Crystal record: ZrPtAg (I4mm)

ZrPtAg was derived from TiNiAg (I4mm; itself a constructed crystal) by replacing Ni by Pt, then replacing Ti by Zr.

Method
The geometry is from PBEsol (our DFT code, 420 eV cutoff) under symmetry constraints. Values from the hybrid HSE06 (our DFT code), the machine-learned potential MACE-MPA-0 and r2SCAN (our DFT code) follow a separate relaxation.

Computing times, on virtual CPUs of a shared AMD EPYC server
Method | k-points | One run
PBEsol (our DFT code) | 11×11×11 | 21 s on 1 CPU
r2SCAN (our DFT code) | 11×11×11 | 19 s on 1 CPU
OFR2 (VASP) | 11×11×11 | not given
HSE06 (our DFT code) | 9×9×9 | 30 s on 4 CPUs
HISS (our DFT code) | 9×9×9 | 32 s on 4 CPUs
RPA@PBEsol (VASP) | n/a | not given
MACE-MPA-0 | n/a | under 1 s on 1 CPU
One run is the wall time to compute the 3-atom cell from scratch, at fixed geometry with those k-points, plus any analysis of its bands, orbitals and charges, which differs between methods. The RPA's time for a cell covers about twenty starts of its program, on the primitive cell and several k-meshes, which count as one run.

HSE06 tends to make a metal's bands too wide and its moments too large, so a GGA is often nearer to measurement. The density of states is a broadened average over interpolated bands, and can be 20% or more from the value at the Fermi level itself.

Structure
The crystal is tetragonal (I4mm). Its primitive cell in extended XYZ format, in Å:
3
Lattice="0 -3.4934 0 -3.4934 0 0 1.7467 -1.7467 -4.3342" pbc="T T T"
Zr -1.747 -1.747 -4.255
Pt -1.747 -1.747 -1.219
Ag 0 -3.493 -2.713

Properties
Formation energy (eV/atom): PBEsol gives −0.666, HSE06 gives −0.747, MACE-MPA-0 gives −0.638, r2SCAN gives −0.701
Volume per atom (Å³): PBEsol gives 17.63, HSE06 gives 18.05, MACE-MPA-0 gives 18.66, r2SCAN gives 18.09
Bulk modulus (GPa): PBEsol gives 164, HSE06 gives 152, MACE-MPA-0 gives 143, r2SCAN gives 155
Density of states at E_F (states/eV per atom): PBEsol gives 0.41, HSE06 gives 0.30, r2SCAN gives 0.37
Shear modulus (GPa): PBEsol gives 61, HSE06 gives 63, MACE-MPA-0 gives 59, r2SCAN gives 59
Highest phonon at Γ (cm⁻¹): PBEsol gives 212, HSE06 gives 209, MACE-MPA-0 gives 185, r2SCAN gives 207

It has no band gap in PBEsol. It has none in HSE06 or HISS either. The force field EAM has no result, as it relaxes the crystal to another structure.

Stability
At 0 K, PBEsol finds no imaginary vibration at the zone centre. The RPA's numerical error is about 5 meV per atom in a crystal with a clear gap and 15 in one without (40 in a magnetic metal), or at times three times that, so it doesn't resolve smaller differences. In RPA@PBEsol (VASP), at the PBEsol geometry and so with some strain energy, this crystal's formation energy from the elements is −0.675 eV/atom.